Relaxed surfaces of Zr3Mn2Ni4 (P-1)

Miller indices refer to the conventional cell with roughly a = 4.9 Å, b = 5.0 Å, c = 12.3 Å, alpha = 90.0°, beta = 90.2°, gamma = 119.5°. A slab's termination, or an adsorbate's site, needn't be the most stable one. Unless it was free, the lattice is the bulk crystal's, which may come from another functional.

A (110) slab (20 Mn, 40 Ni and 30 Zr atoms, net moment 55.5 μB), relaxed in r2SCAN with the first 36 atoms held:
90
Lattice="8.644 0 0 0.1649 12.2048 0 0 0 26.3071" pbc="T T F"
Ni 2.099 0.029 11.29
Mn 6.421 0.029 11.29
Ni 3.578 4.124 11.295
Ni 7.898 4.115 11.3
Ni 0.784 8.138 11.285
Ni 5.108 8.147 11.281
Mn 4.247 0.035 12.542
Zr 5.771 5.655 12.541
Ni 8.652 6.137 12.542
Zr 2.888 6.619 12.542
Mn 7.253 8.174 12.531
Zr 2.999 9.66 12.506
Ni 5.827 10.198 12.525
Zr 8.759 10.699 12.505
Zr 8.544 1.575 12.578
Ni 2.833 2.077 12.558
Zr 5.66 2.614 12.578
Mn 1.407 4.1 12.552
Mn 2.074 0.04 13.793
Ni 6.396 0.04 13.793
Ni 3.551 4.127 13.802
Ni 7.875 4.136 13.798
Ni 5.081 8.15 13.788
Ni 0.761 8.159 13.784
Mn 8.544 0.046 15.044
Zr 1.424 5.666 15.044
Ni 4.305 6.149 15.044
Zr 7.185 6.631 15.045
Mn 2.906 8.186 15.034
Zr 7.296 9.672 15.008
Ni 1.48 10.209 15.028
Zr 4.412 10.71 15.007
Zr 4.198 1.587 15.081
Ni 7.13 2.088 15.061
Zr 1.313 2.625 15.08
Mn 5.704 4.111 15.055
Zr 5.347 2.694 7.549
Mn 1.43 4.074 7.544
Zr 6.183 5.515 7.501
Mn 4.573 12.19 7.466
Mn 7.321 8.162 7.568
Zr 3.015 9.605 7.59
Zr 8.62 10.764 7.589
Zr 8.381 1.67 7.734
Ni 2.801 2.019 7.847
Zr 3.11 6.483 7.765
Ni 0.128 6.15 7.887
Ni 5.876 10.151 7.865
Ni 6.473 0.093 8.73
Ni 5.087 8.044 8.698
Ni 0.905 8.238 8.688
Mn 2.255 12.124 8.659
Ni 7.926 4.026 8.771
Ni 3.561 4.164 8.805
Mn 8.614 0.026 10.031
Mn 5.746 4.087 10.02
Zr 7.108 6.627 10.045
Mn 2.957 8.179 10.037
Zr 7.408 9.65 10.03
Ni 1.542 10.199 10.038
Zr 4.446 10.667 10.018
Zr 4.295 1.533 10.069
Ni 7.169 2.069 10.066
Zr 1.411 2.583 10.096
Zr 1.382 5.669 10.098
Ni 4.325 6.12 10.07
Ni 7.881 4.151 16.241
Ni 0.719 8.169 16.235
Ni 5.09 8.177 16.236
Ni 2.021 0.023 16.332
Mn 6.33 0.078 16.263
Ni 3.513 4.152 16.279
Ni 8.601 6.162 17.409
Ni 5.801 10.23 17.416
Zr 8.414 1.677 17.517
Ni 2.741 2.086 17.479
Zr 5.752 5.68 17.546
Zr 3.016 9.722 17.549
Zr 8.613 10.712 17.548
Mn 4.161 0.03 17.599
Mn 1.353 4.118 17.645
Zr 2.749 6.667 17.574
Mn 7.218 8.199 17.59
Zr 5.407 2.606 17.744
Ni 7.535 4.001 18.531
Ni 4.812 7.992 18.539
Ni 0.949 8.394 18.542
Ni 6.496 0.228 18.563
Ni 3.683 4.387 18.613
Mn 1.818 0.149 18.838
